Relaxed structures from a DFT study of interstitial O at the coincidence interface of RuAl(110) with N-terminated TiN(111)

They can include metastable forms and reference structures, such as a clean host or a free molecule. Learned potentials proposed many of the starting structures, and made any amorphous part.

A slab (Al78N84ORu78Ti63), relaxed in r2SCAN with the first 68 atoms held:
304
Lattice="-2.9827 8.4365 0 -17.8964 -4.2182 0 0 0 32.23" pbc="T T F"
Ti -1.321 0.802 12.336
Ti -6.276 -0.769 12.412
Ti -9.238 -0.168 12.442
Ti -15.205 1.019 12.412
Ti -4.257 1.421 12.355
Ti -18.213 1.636 12.414
Ti -8.235 4.855 12.425
Ti -11.225 5.445 12.398
Ti -3.301 6.458 12.401
Ti -11.24 -2.417 12.469
Ti -17.233 -1.185 12.519
Ti -12.188 0.432 12.473
Ti -7.21 2.055 12.483
Ti -10.185 2.658 12.524
Ti -13.209 3.204 12.53
Ti -16.2 3.789 12.487
Ti -5.223 4.242 12.515
Ti -19.212 4.401 12.464
Ti -6.272 7.06 12.455
Ti -14.247 -1.791 12.582
Ti -2.273 3.633 12.556
N -3.921 3.05 13.396
N -17.866 3.3 13.392
N -6.909 3.782 13.394
N -1.998 5.39 13.387
N -2.969 8.17 13.4
N -2.942 0.342 13.499
N -0.981 2.365 13.473
N -14.887 2.618 13.476
N -9.933 4.431 13.505
N -4.916 5.973 13.455
N -12.853 -2.908 13.636
N -15.898 -2.361 13.563
N -10.828 -0.698 13.597
N -16.986 0.495 13.564
N -5.899 0.877 13.577
N -8.864 1.602 13.601
N -11.845 2.06 13.577
N -12.892 4.904 13.593
N -7.933 -1.406 13.687
N -13.88 -0.031 13.684
N -7.905 6.545 13.69
Ru -12.301 -0.96 15.003
Ru -15.267 -0.964 15.062
Ru -9.402 -0.799 15.101
Ru -6.415 -0.804 15.058
Al -1.974 1.276 15.077
Ru -9.4 3.31 15.141
Ru -12.399 3.364 15.148
Al -10.833 5.459 15.139
Al -16.813 -3.007 15.232
Ru -18.279 -0.886 15.155
Al -13.861 1.266 15.199
Al -10.934 1.277 15.225
Ru -6.46 3.392 15.242
Ru -6.472 7.604 15.171
Al -13.825 -3.034 15.338
Al -16.813 1.253 15.299
Al -7.927 1.266 15.298
Al -4.974 1.277 15.258
Ru -18.278 3.332 15.291
Ru -3.528 3.348 15.3
Ru -15.349 3.351 15.258
Al -13.794 5.417 15.286
Al -1.943 5.439 15.27
Al -7.901 5.463 15.307
Al -4.966 5.511 15.307
Ru -3.383 7.598 15.253
O -4.149 6.192 5.679
N -5.219 5.86 6.387
N -15.834 -2.28 6.546
N -7.943 -1.284 6.541
N -2.935 0.308 6.482
N -16.83 0.523 6.542
N -5.945 0.926 6.525
N -19.753 1.127 6.531
N -8.932 1.509 6.55
N -0.956 2.533 6.511
N -3.939 3.158 6.489
N -17.813 3.346 6.532
N -20.758 3.992 6.532
N -9.932 4.326 6.543
N -7.968 6.546 6.55
N -12.873 -2.892 6.559
N -10.906 -0.688 6.557
N -13.864 -0.082 6.558
N -11.895 2.117 6.562
N -14.857 2.729 6.559
N -6.969 3.702 6.559
N -12.897 4.936 6.557
Ti -3.61 4.854 7.149
Ti -4.6 7.629 7.147
Ti -2.591 2.031 7.236
Ti -14.523 -3.398 7.309
Ti -17.5 -2.782 7.279
Ti -9.586 -1.802 7.306
Ti -12.549 -1.198 7.321
Ti -15.515 -0.588 7.304
Ti -4.623 -0.192 7.257
Ti -18.492 0.011 7.286
Ti -7.601 0.409 7.298
Ti -10.575 1.003 7.326
Ti -13.541 1.611 7.321
Ti -16.51 2.219 7.294
Ti -5.614 2.629 7.273
Ti -19.474 2.836 7.252
Ti -8.619 3.205 7.311
Ti -11.577 3.817 7.311
Ti -14.543 4.426 7.32
Ti -9.615 6.026 7.295
Ti -6.687 5.406 7.371
N -3.306 6.445 8.744
N -17.181 -1.178 8.846
N -6.279 -0.766 8.82
N -9.256 -0.167 8.846
N -1.303 0.824 8.768
N -4.284 1.432 8.792
N -18.166 1.627 8.836
N -7.265 2.031 8.837
N -2.285 3.646 8.781
N -5.281 4.244 8.795
N -19.166 4.451 8.828
N -8.278 4.841 8.823
N -11.242 5.447 8.84
N -6.28 7.053 8.796
N -11.232 -2.385 8.861
N -14.199 -1.786 8.864
N -12.226 0.422 8.863
N -15.192 1.02 8.858
N -10.243 2.632 8.856
N -13.211 3.237 8.861
N -16.187 3.845 8.852
Ti -2.963 0.28 9.858
Ti -16.837 0.492 9.941
Ti -5.959 0.899 9.931
Ti -0.969 2.509 9.91
Ti -3.96 3.109 9.919
Ti -17.836 3.296 9.938
Ti -9.91 4.327 9.948
Ti -1.959 5.307 9.905
Ti -4.966 5.92 9.906
Ti -2.932 8.116 9.857
Ti -12.877 -2.907 9.998
Ti -15.859 -2.315 9.979
Ti -7.939 -1.309 9.966
Ti -10.867 -0.713 9.988
Ti -13.837 -0.124 9.981
Ti -8.91 1.511 9.999
Ti -11.89 2.109 9.996
Ti -14.864 2.704 9.973
Ti -6.926 3.709 9.973
Ti -12.895 4.932 9.973
Ti -7.97 6.536 9.96
N -17.527 -2.859 11.126
N -2.614 1.968 11.112
N -19.536 2.785 11.11
N -3.613 4.776 11.123
N -6.595 5.405 11.15
N -4.625 7.589 11.1
N -9.574 -1.838 11.208
N -15.538 -0.674 11.235
N -4.614 -0.25 11.16
N -18.529 -0.066 11.167
N -7.584 0.371 11.213
N -10.566 0.978 11.229
N -13.548 1.545 11.213
N -16.535 2.159 11.175
N -5.599 2.582 11.158
N -8.591 3.194 11.193
N -11.57 3.766 11.208
N -14.529 4.358 11.221
N -17.509 4.994 11.199
N -9.573 6.003 11.169
N -12.558 -1.253 11.251
Ru -12.37 1.203 17.228
Ru -0.471 1.228 17.234
Ru -3.415 1.259 17.25
Ru -9.419 5.467 17.227
Ru -15.367 -2.991 17.287
Al -16.83 -0.887 17.312
Al -13.864 -0.892 17.309
Al -10.89 -0.876 17.329
Al -7.873 -0.868 17.345
Al -4.926 -0.862 17.34
Ru -18.328 1.23 17.277
Ru -15.32 1.201 17.251
Ru -9.407 1.205 17.278
Ru -6.418 1.232 17.291
Al -13.822 3.342 17.315
Al -10.877 3.336 17.274
Al -7.936 3.34 17.343
Al -1.893 3.35 17.334
Ru -3.436 5.449 17.285
Ru -15.323 5.47 17.3
Ru -12.341 5.484 17.254
Ru -6.437 5.462 17.318
Al -4.967 7.564 17.326
Al -19.857 3.338 17.374
Al -16.819 3.34 17.385
Al -4.946 3.353 17.416
Al -16.866 -2.988 19.391
Al -13.862 -2.989 19.412
Ru -18.333 -0.876 19.416
Ru -15.354 -0.879 19.405
Ru -12.373 -0.877 19.414
Ru -9.391 -0.876 19.426
Ru -6.407 -0.871 19.425
Al -16.835 1.236 19.396
Al -13.853 1.232 19.395
Al -10.891 1.23 19.4
Al -7.911 1.232 19.416
Al -4.907 1.241 19.405
Al -1.936 1.237 19.39
Ru -18.34 3.347 19.435
Ru -15.335 3.343 19.418
Ru -12.359 3.34 19.387
Ru -9.407 3.34 19.404
Ru -6.431 3.338 19.446
Ru -3.414 3.342 19.438
Al -13.84 5.45 19.413
Al -4.924 5.449 19.418
Al -10.877 5.454 19.404
Al -7.927 5.452 19.407
Al -1.934 5.457 19.41
Ru -6.414 7.566 19.427
Ru -3.444 7.565 19.426
Ru -15.36 -2.986 21.525
Al -16.843 -0.876 21.523
Al -13.866 -0.878 21.521
Al -10.883 -0.877 21.526
Al -7.901 -0.873 21.53
Al -4.919 -0.871 21.534
Ru -18.333 1.235 21.525
Ru -15.351 1.233 21.522
Ru -12.373 1.231 21.525
Ru -9.397 1.232 21.53
Ru -6.41 1.236 21.534
Ru -3.423 1.239 21.53
Ru -0.445 1.236 21.526
Al -19.836 3.341 21.524
Al -16.839 3.343 21.519
Al -13.851 3.341 21.513
Al -10.887 3.342 21.518
Al -7.918 3.343 21.53
Al -4.919 3.345 21.529
Al -1.927 3.347 21.531
Ru -15.351 5.451 21.528
Ru -12.369 5.452 21.531
Ru -9.395 5.455 21.534
Ru -6.417 5.452 21.532
Ru -3.429 5.453 21.532
Al -4.922 7.562 21.533
Al -16.848 -2.984 23.631
Al -13.864 -2.985 23.628
Ru -18.336 -0.875 23.621
Ru -15.355 -0.877 23.619
Ru -12.375 -0.877 23.621
Ru -9.393 -0.875 23.625
Ru -6.41 -0.872 23.628
Al -16.843 1.234 23.628
Al -13.863 1.233 23.63
Al -10.886 1.233 23.635
Al -7.904 1.235 23.635
Al -4.917 1.236 23.636
Al -1.933 1.235 23.636
Ru -18.336 3.343 23.617
Ru -15.352 3.342 23.615
Ru -12.373 3.343 23.618
Ru -9.397 3.343 23.624
Ru -6.413 3.344 23.624
Ru -3.426 3.345 23.623
Al -13.863 5.452 23.633
Al -10.883 5.453 23.639
Al -7.904 5.454 23.639
Al -4.921 5.453 23.634
Al -1.932 5.452 23.629
Ru -6.41 7.565 23.627
Ru -3.425 7.562 23.622
Ru -15.357 -2.984 25.723
Al -16.845 -0.873 25.706
Al -13.867 -0.874 25.706
Al -10.886 -0.875 25.71
Al -7.902 -0.874 25.712
Al -4.918 -0.877 25.713
Ru -18.336 1.237 25.722
Ru -15.355 1.239 25.723
Ru -12.376 1.234 25.728
Ru -9.394 1.233 25.73
Ru -6.408 1.235 25.728
Ru -3.425 1.235 25.729
Ru -0.441 1.235 25.727
Al -19.829 3.343 25.705
Al -16.846 3.345 25.702
Al -13.865 3.346 25.705
Al -10.887 3.343 25.709
Al -7.903 3.343 25.71
Al -4.917 3.344 25.709
Al -1.932 3.345 25.708
Ru -6.408 5.449 25.73
Ru -15.359 5.453 25.724
Ru -12.376 5.455 25.73
Ru -9.395 5.452 25.733
Ru -3.424 5.453 25.724
Al -4.916 7.561 25.71

A slab (Al78N84ORu78Ti63), relaxed in r2SCAN with the first 68 atoms held:
304
Lattice="-2.9827 8.4365 0 -17.8964 -4.2182 0 0 0 32.23" pbc="T T F"
Ti -1.321 0.802 12.336
Ti -6.276 -0.769 12.412
Ti -9.238 -0.168 12.442
Ti -15.205 1.019 12.412
Ti -4.257 1.421 12.355
Ti -18.213 1.636 12.414
Ti -8.235 4.855 12.425
Ti -11.225 5.445 12.398
Ti -3.301 6.458 12.401
Ti -11.24 -2.417 12.469
Ti -17.233 -1.185 12.519
Ti -12.188 0.432 12.473
Ti -7.21 2.055 12.483
Ti -10.185 2.658 12.524
Ti -13.209 3.204 12.53
Ti -16.2 3.789 12.487
Ti -5.223 4.242 12.515
Ti -19.212 4.401 12.464
Ti -6.272 7.06 12.455
Ti -14.247 -1.791 12.582
Ti -2.273 3.633 12.556
N -3.921 3.05 13.396
N -17.866 3.3 13.392
N -6.909 3.782 13.394
N -1.998 5.39 13.387
N -2.969 8.17 13.4
N -2.942 0.342 13.499
N -0.981 2.365 13.473
N -14.887 2.618 13.476
N -9.933 4.431 13.505
N -4.916 5.973 13.455
N -12.853 -2.908 13.636
N -15.898 -2.361 13.563
N -10.828 -0.698 13.597
N -16.986 0.495 13.564
N -5.899 0.877 13.577
N -8.864 1.602 13.601
N -11.845 2.06 13.577
N -12.892 4.904 13.593
N -7.933 -1.406 13.687
N -13.88 -0.031 13.684
N -7.905 6.545 13.69
Ru -12.301 -0.96 15.003
Ru -15.267 -0.964 15.062
Ru -9.402 -0.799 15.101
Ru -6.415 -0.804 15.058
Al -1.974 1.276 15.077
Ru -9.4 3.31 15.141
Ru -12.399 3.364 15.148
Al -10.833 5.459 15.139
Al -16.813 -3.007 15.232
Ru -18.279 -0.886 15.155
Al -13.861 1.266 15.199
Al -10.934 1.277 15.225
Ru -6.46 3.392 15.242
Ru -6.472 7.604 15.171
Al -13.825 -3.034 15.338
Al -16.813 1.253 15.299
Al -7.927 1.266 15.298
Al -4.974 1.277 15.258
Ru -18.278 3.332 15.291
Ru -3.528 3.348 15.3
Ru -15.349 3.351 15.258
Al -13.794 5.417 15.286
Al -1.943 5.439 15.27
Al -7.901 5.463 15.307
Al -4.966 5.511 15.307
Ru -3.383 7.598 15.253
O -16.062 0.766 5.709
N -17.141 0.438 6.396
N -15.853 -2.266 6.517
N -7.919 -1.287 6.539
N -2.964 0.312 6.501
N -5.945 0.921 6.519
N -8.912 1.523 6.549
N -0.986 2.505 6.55
N -3.961 3.134 6.511
N -17.83 3.322 6.514
N -6.937 3.732 6.521
N -9.908 4.331 6.54
N -1.985 5.349 6.547
N -4.953 5.948 6.506
N -7.932 6.541 6.515
N -2.941 8.162 6.511
N -12.89 -2.898 6.558
N -10.883 -0.684 6.565
N -13.789 -0.085 6.58
N -11.865 2.127 6.562
N -14.793 2.776 6.585
N -12.873 4.942 6.564
Ti -15.536 -0.574 7.182
Ti -16.528 2.203 7.196
Ti -4.612 7.645 7.24
Ti -14.517 -3.398 7.294
Ti -17.536 -2.791 7.268
Ti -9.562 -1.799 7.305
Ti -12.527 -1.203 7.336
Ti -4.621 -0.195 7.255
Ti -7.589 0.409 7.296
Ti -10.551 1.008 7.326
Ti -13.51 1.621 7.317
Ti -2.647 2.009 7.265
Ti -5.611 2.622 7.269
Ti -19.524 2.822 7.261
Ti -8.583 3.222 7.296
Ti -11.554 3.826 7.312
Ti -14.528 4.438 7.332
Ti -3.644 4.829 7.279
Ti -6.606 5.43 7.268
Ti -9.579 6.03 7.281
Ti -18.604 -0.006 7.378
N -14.212 -1.792 8.842
N -17.198 -1.183 8.825
N -6.271 -0.769 8.817
N -9.247 -0.165 8.85
N -1.298 0.826 8.8
N -15.23 1.013 8.798
N -4.286 1.431 8.801
N -18.188 1.625 8.822
N -7.26 2.039 8.832
N -2.301 3.643 8.809
N -16.201 3.833 8.821
N -5.279 4.251 8.799
N -19.181 4.445 8.81
N -8.258 4.845 8.817
N -11.233 5.447 8.843
N -3.282 6.455 8.804
N -6.274 7.055 8.798
N -11.227 -2.384 8.875
N -12.216 0.421 8.873
N -10.235 2.637 8.858
N -13.201 3.24 8.87
Ti -2.966 0.283 9.876
Ti -16.831 0.488 9.912
Ti -5.958 0.903 9.933
Ti -0.973 2.5 9.937
Ti -3.954 3.106 9.934
Ti -17.833 3.287 9.923
Ti -9.907 4.327 9.946
Ti -1.963 5.318 9.948
Ti -4.973 5.927 9.928
Ti -7.961 6.531 9.941
Ti -2.924 8.12 9.874
Ti -12.881 -2.907 9.993
Ti -15.861 -2.309 9.962
Ti -7.936 -1.311 9.964
Ti -10.867 -0.712 9.989
Ti -13.842 -0.133 9.968
Ti -8.909 1.516 9.998
Ti -11.893 2.108 9.996
Ti -14.875 2.703 9.953
Ti -6.923 3.72 9.952
Ti -12.897 4.929 9.973
N -17.522 -2.855 11.132
N -2.617 1.968 11.123
N -19.53 2.79 11.121
N -3.615 4.775 11.137
N -6.595 5.406 11.15
N -4.629 7.589 11.112
N -9.572 -1.838 11.209
N -12.563 -1.254 11.246
N -15.54 -0.674 11.221
N -4.615 -0.252 11.16
N -18.526 -0.066 11.174
N -7.582 0.371 11.211
N -10.565 0.978 11.229
N -13.555 1.542 11.203
N -16.535 2.157 11.163
N -5.605 2.582 11.159
N -8.589 3.197 11.191
N -11.567 3.766 11.209
N -14.534 4.353 11.214
N -17.51 4.993 11.188
N -9.57 6.004 11.166
Ru -12.37 1.202 17.228
Ru -0.471 1.227 17.234
Ru -3.415 1.258 17.25
Ru -9.419 5.466 17.227
Ru -15.367 -2.993 17.287
Al -16.83 -0.888 17.311
Al -13.864 -0.893 17.309
Al -10.889 -0.877 17.329
Al -7.874 -0.869 17.346
Al -4.926 -0.863 17.34
Ru -18.328 1.229 17.277
Ru -15.32 1.2 17.251
Ru -9.407 1.204 17.278
Ru -6.418 1.232 17.291
Al -13.822 3.341 17.315
Al -10.877 3.335 17.274
Al -7.936 3.339 17.343
Al -1.893 3.349 17.334
Ru -3.436 5.448 17.285
Ru -15.323 5.469 17.3
Ru -12.342 5.483 17.255
Ru -6.437 5.46 17.318
Al -4.967 7.563 17.326
Al -19.857 3.336 17.374
Al -16.819 3.339 17.385
Al -4.946 3.352 17.416
Al -16.867 -2.99 19.392
Al -13.862 -2.991 19.412
Ru -18.333 -0.878 19.416
Ru -15.354 -0.881 19.405
Ru -12.373 -0.879 19.414
Ru -9.391 -0.879 19.427
Ru -6.407 -0.873 19.426
Al -16.835 1.234 19.396
Al -13.853 1.23 19.395
Al -10.891 1.228 19.4
Al -7.911 1.23 19.417
Al -4.907 1.239 19.405
Al -1.936 1.235 19.39
Ru -18.34 3.345 19.435
Ru -15.335 3.341 19.418
Ru -12.359 3.338 19.388
Ru -9.407 3.338 19.404
Ru -6.431 3.336 19.446
Ru -3.414 3.34 19.438
Al -13.84 5.448 19.413
Al -7.927 5.45 19.407
Al -4.924 5.447 19.418
Al -10.877 5.452 19.404
Al -1.934 5.455 19.411
Ru -6.414 7.564 19.427
Ru -3.444 7.563 19.427
Ru -15.36 -2.989 21.525
Al -16.843 -0.879 21.523
Al -13.866 -0.881 21.522
Al -10.883 -0.881 21.526
Al -7.901 -0.876 21.53
Al -4.919 -0.874 21.534
Ru -18.333 1.232 21.525
Ru -15.351 1.23 21.522
Ru -12.373 1.227 21.526
Ru -9.397 1.229 21.531
Ru -6.41 1.232 21.534
Ru -3.423 1.236 21.531
Ru -0.445 1.233 21.526
Al -19.836 3.338 21.525
Al -16.839 3.34 21.519
Al -13.851 3.338 21.514
Al -10.887 3.339 21.518
Al -7.918 3.34 21.531
Al -4.919 3.342 21.529
Al -1.927 3.344 21.531
Ru -15.351 5.448 21.528
Ru -12.369 5.449 21.531
Ru -6.417 5.449 21.532
Ru -3.429 5.45 21.532
Ru -9.395 5.452 21.534
Al -4.922 7.559 21.534
Al -16.848 -2.987 23.631
Al -13.865 -2.988 23.628
Ru -18.336 -0.878 23.622
Ru -15.355 -0.88 23.619
Ru -12.375 -0.881 23.621
Ru -9.393 -0.878 23.625
Ru -6.41 -0.875 23.628
Al -16.843 1.23 23.629
Al -13.863 1.229 23.63
Al -10.886 1.229 23.635
Al -7.904 1.231 23.635
Al -4.917 1.232 23.636
Al -1.933 1.232 23.636
Ru -18.336 3.339 23.617
Ru -15.352 3.339 23.615
Ru -12.373 3.339 23.619
Ru -9.397 3.339 23.625
Ru -6.413 3.34 23.624
Ru -3.426 3.342 23.624
Al -13.863 5.448 23.634
Al -10.883 5.449 23.64
Al -7.904 5.45 23.64
Al -4.921 5.45 23.634
Al -1.932 5.449 23.629
Ru -6.41 7.561 23.627
Ru -3.425 7.558 23.623
Ru -15.357 -2.989 25.723
Al -16.845 -0.877 25.707
Al -13.867 -0.878 25.707
Al -10.886 -0.879 25.71
Al -7.902 -0.878 25.713
Al -4.918 -0.881 25.713
Ru -18.336 1.233 25.722
Ru -15.355 1.234 25.724
Ru -12.376 1.23 25.728
Ru -9.394 1.229 25.73
Ru -6.408 1.231 25.728
Ru -3.425 1.23 25.729
Ru -0.441 1.23 25.727
Al -19.829 3.339 25.706
Al -16.846 3.34 25.703
Al -13.865 3.341 25.705
Al -10.887 3.339 25.71
Al -7.903 3.338 25.711
Al -4.917 3.34 25.709
Al -1.931 3.34 25.708
Ru -15.359 5.448 25.724
Ru -9.395 5.447 25.733
Ru -6.408 5.445 25.73
Ru -3.424 5.448 25.724
Ru -12.376 5.45 25.73
Al -4.916 7.556 25.711

A slab (Al78N84ORu78Ti63), relaxed in r2SCAN with the first 68 atoms held:
304
Lattice="-2.9827 8.4365 0 -17.8964 -4.2182 0 0 0 32.23" pbc="T T F"
Ti -1.321 0.802 12.336
Ti -6.276 -0.769 12.412
Ti -9.238 -0.168 12.442
Ti -15.205 1.019 12.412
Ti -4.257 1.421 12.355
Ti -18.213 1.636 12.414
Ti -8.235 4.855 12.425
Ti -11.225 5.445 12.398
Ti -3.301 6.458 12.401
Ti -11.24 -2.417 12.469
Ti -17.233 -1.185 12.519
Ti -12.188 0.432 12.473
Ti -7.21 2.055 12.483
Ti -10.185 2.658 12.524
Ti -13.209 3.204 12.53
Ti -16.2 3.789 12.487
Ti -5.223 4.242 12.515
Ti -19.212 4.401 12.464
Ti -6.272 7.06 12.455
Ti -14.247 -1.791 12.582
Ti -2.273 3.633 12.556
N -3.921 3.05 13.396
N -17.866 3.3 13.392
N -6.909 3.782 13.394
N -1.998 5.39 13.387
N -2.969 8.17 13.4
N -2.942 0.342 13.499
N -0.981 2.365 13.473
N -14.887 2.618 13.476
N -9.933 4.431 13.505
N -4.916 5.973 13.455
N -12.853 -2.908 13.636
N -15.898 -2.361 13.563
N -10.828 -0.698 13.597
N -16.986 0.495 13.564
N -5.899 0.877 13.577
N -8.864 1.602 13.601
N -11.845 2.06 13.577
N -12.892 4.904 13.593
N -7.933 -1.406 13.687
N -13.88 -0.031 13.684
N -7.905 6.545 13.69
Ru -12.301 -0.96 15.003
Ru -15.267 -0.964 15.062
Ru -9.402 -0.799 15.101
Ru -6.415 -0.804 15.058
Al -1.974 1.276 15.077
Ru -9.4 3.31 15.141
Ru -12.399 3.364 15.148
Al -10.833 5.459 15.139
Al -16.813 -3.007 15.232
Ru -18.279 -0.886 15.155
Al -13.861 1.266 15.199
Al -10.934 1.277 15.225
Ru -6.46 3.392 15.242
Ru -6.472 7.604 15.171
Al -13.825 -3.034 15.338
Al -16.813 1.253 15.299
Al -7.927 1.266 15.298
Al -4.974 1.277 15.258
Ru -18.278 3.332 15.291
Ru -3.528 3.348 15.3
Ru -15.349 3.351 15.258
Al -13.794 5.417 15.286
Al -1.943 5.439 15.27
Al -7.901 5.463 15.307
Al -4.966 5.511 15.307
Ru -3.383 7.598 15.253
O -11.07 -1.501 5.722
N -10.852 -0.39 6.392
N -15.876 -2.295 6.54
N -7.967 -1.293 6.516
N -13.854 -0.121 6.537
N -2.962 0.32 6.501
N -16.854 0.496 6.54
N -5.957 0.924 6.524
N -0.96 2.527 6.511
N -3.95 3.132 6.509
N -17.861 3.303 6.542
N -6.925 3.74 6.521
N -9.905 4.342 6.542
N -1.954 5.329 6.513
N -4.942 5.942 6.505
N -7.939 6.544 6.518
N -2.948 8.152 6.506
N -12.939 -2.991 6.587
N -8.902 1.548 6.59
N -11.905 2.13 6.609
N -14.871 2.684 6.563
N -12.889 4.844 6.586
Ti -9.604 -1.796 7.186
Ti -12.535 -1.214 7.207
Ti -2.622 2.019 7.249
Ti -4.611 7.644 7.237
Ti -17.534 -2.805 7.265
Ti -15.531 -0.618 7.296
Ti -4.623 -0.188 7.253
Ti -18.525 0.002 7.272
Ti -7.603 0.425 7.307
Ti -13.533 1.601 7.334
Ti -16.536 2.194 7.293
Ti -5.604 2.626 7.271
Ti -19.525 2.809 7.258
Ti -8.572 3.246 7.306
Ti -11.554 3.821 7.346
Ti -14.555 4.384 7.316
Ti -3.618 4.829 7.265
Ti -17.549 5.002 7.325
Ti -6.599 5.438 7.265
Ti -9.593 6.031 7.27
Ti -10.555 1.059 7.438
N -11.234 -2.362 8.805
N -14.206 -1.79 8.843
N -17.191 -1.186 8.83
N -6.279 -0.768 8.814
N -9.257 -0.164 8.836
N -1.298 0.829 8.793
N -4.285 1.434 8.798
N -18.181 1.617 8.828
N -7.257 2.04 8.837
N -2.278 3.644 8.8
N -5.274 4.248 8.797
N -19.188 4.437 8.824
N -8.257 4.851 8.818
N -11.243 5.457 8.83
N -3.277 6.446 8.799
N -6.274 7.055 8.796
N -12.226 0.417 8.853
N -15.198 1.006 8.856
N -10.234 2.655 8.873
N -13.219 3.224 8.877
N -16.199 3.826 8.859
Ti -7.945 -1.306 9.95
Ti -2.967 0.285 9.873
Ti -16.836 0.484 9.937
Ti -5.956 0.903 9.933
Ti -0.968 2.507 9.913
Ti -3.954 3.105 9.934
Ti -17.835 3.291 9.939
Ti -9.91 4.332 9.948
Ti -1.951 5.309 9.924
Ti -4.97 5.922 9.927
Ti -7.963 6.532 9.937
Ti -2.924 8.116 9.876
Ti -12.881 -2.903 9.981
Ti -15.856 -2.315 9.978
Ti -10.871 -0.719 9.965
Ti -13.829 -0.127 9.966
Ti -8.902 1.518 10.019
Ti -11.898 2.116 10.019
Ti -14.868 2.703 9.973
Ti -6.922 3.721 9.951
Ti -12.898 4.94 9.955
N -17.522 -2.857 11.132
N -2.615 1.968 11.12
N -19.53 2.785 11.122
N -3.613 4.774 11.134
N -6.596 5.407 11.149
N -4.628 7.589 11.11
N -9.576 -1.838 11.199
N -12.559 -1.255 11.242
N -15.54 -0.678 11.23
N -4.614 -0.252 11.158
N -18.522 -0.069 11.172
N -7.583 0.37 11.212
N -10.566 0.977 11.229
N -13.552 1.542 11.214
N -16.536 2.155 11.175
N -5.6 2.584 11.158
N -8.59 3.199 11.193
N -11.57 3.772 11.205
N -14.531 4.363 11.212
N -17.508 4.994 11.192
N -9.572 6.009 11.165
Ru -12.37 1.201 17.228
Ru -0.471 1.226 17.234
Ru -3.415 1.257 17.25
Ru -9.419 5.465 17.227
Ru -15.367 -2.993 17.287
Al -16.831 -0.889 17.312
Al -13.864 -0.893 17.309
Al -10.889 -0.877 17.329
Al -7.874 -0.87 17.346
Al -4.926 -0.864 17.34
Ru -18.328 1.229 17.277
Ru -15.32 1.2 17.251
Ru -9.407 1.203 17.278
Ru -6.418 1.231 17.291
Al -13.822 3.341 17.315
Al -10.877 3.334 17.274
Al -7.936 3.339 17.343
Al -1.893 3.349 17.334
Ru -3.436 5.448 17.285
Ru -15.323 5.469 17.3
Ru -12.341 5.482 17.254
Ru -6.437 5.46 17.318
Al -4.968 7.562 17.326
Al -19.857 3.336 17.374
Al -16.819 3.338 17.385
Al -4.946 3.351 17.416
Al -16.867 -2.991 19.392
Al -13.862 -2.992 19.412
Ru -18.333 -0.879 19.416
Ru -15.354 -0.882 19.405
Ru -12.373 -0.88 19.414
Ru -9.391 -0.88 19.427
Ru -6.407 -0.874 19.426
Al -16.835 1.233 19.396
Al -13.853 1.229 19.395
Al -10.891 1.227 19.4
Al -7.911 1.229 19.417
Al -4.907 1.238 19.405
Al -1.936 1.234 19.39
Ru -18.34 3.344 19.435
Ru -15.335 3.34 19.418
Ru -12.359 3.336 19.388
Ru -9.407 3.337 19.404
Ru -6.431 3.335 19.446
Ru -3.414 3.339 19.438
Al -13.84 5.447 19.413
Al -7.927 5.449 19.407
Al -4.924 5.446 19.418
Al -10.877 5.451 19.404
Al -1.934 5.453 19.41
Ru -6.414 7.563 19.427
Ru -3.444 7.562 19.427
Ru -15.36 -2.99 21.525
Al -16.843 -0.88 21.523
Al -13.866 -0.883 21.522
Al -10.883 -0.882 21.526
Al -7.901 -0.878 21.53
Al -4.919 -0.875 21.534
Ru -18.333 1.23 21.525
Ru -15.351 1.229 21.522
Ru -12.373 1.226 21.526
Ru -9.397 1.227 21.531
Ru -6.41 1.231 21.534
Ru -3.423 1.235 21.531
Ru -0.445 1.231 21.526
Al -19.836 3.337 21.525
Al -16.839 3.338 21.519
Al -13.851 3.336 21.514
Al -10.887 3.338 21.518
Al -7.918 3.339 21.531
Al -4.919 3.34 21.529
Al -1.927 3.343 21.531
Ru -15.351 5.447 21.528
Ru -12.369 5.447 21.531
Ru -6.417 5.448 21.532
Ru -3.429 5.448 21.532
Ru -9.395 5.45 21.534
Al -4.922 7.558 21.534
Al -16.848 -2.989 23.631
Al -13.865 -2.99 23.628
Ru -18.337 -0.88 23.622
Ru -15.355 -0.882 23.619
Ru -12.375 -0.883 23.621
Ru -9.393 -0.88 23.625
Ru -6.41 -0.877 23.628
Al -16.843 1.228 23.628
Al -13.863 1.227 23.63
Al -10.886 1.228 23.635
Al -7.904 1.229 23.635
Al -4.917 1.23 23.636
Al -1.933 1.23 23.636
Ru -18.336 3.337 23.617
Ru -15.352 3.337 23.615
Ru -12.373 3.337 23.619
Ru -9.397 3.337 23.625
Ru -6.413 3.338 23.624
Ru -3.426 3.34 23.624
Al -13.863 5.446 23.634
Al -10.883 5.448 23.64
Al -7.904 5.448 23.64
Al -4.921 5.448 23.634
Al -1.932 5.447 23.629
Ru -6.41 7.559 23.627
Ru -3.425 7.556 23.623
Ru -15.357 -2.991 25.723
Al -16.845 -0.879 25.707
Al -13.867 -0.88 25.707
Al -10.886 -0.881 25.71
Al -7.902 -0.88 25.713
Al -4.918 -0.883 25.713
Ru -18.336 1.231 25.722
Ru -15.355 1.232 25.724
Ru -12.376 1.228 25.728
Ru -9.394 1.227 25.73
Ru -6.408 1.229 25.728
Ru -3.425 1.228 25.729
Ru -0.441 1.228 25.727
Al -19.829 3.337 25.706
Al -16.846 3.338 25.703
Al -13.865 3.339 25.705
Al -10.887 3.337 25.71
Al -7.903 3.336 25.711
Al -4.917 3.337 25.709
Al -1.932 3.338 25.708
Ru -15.359 5.446 25.724
Ru -12.376 5.448 25.73
Ru -9.395 5.445 25.733
Ru -6.408 5.443 25.73
Ru -3.424 5.446 25.724
Al -4.916 7.554 25.711
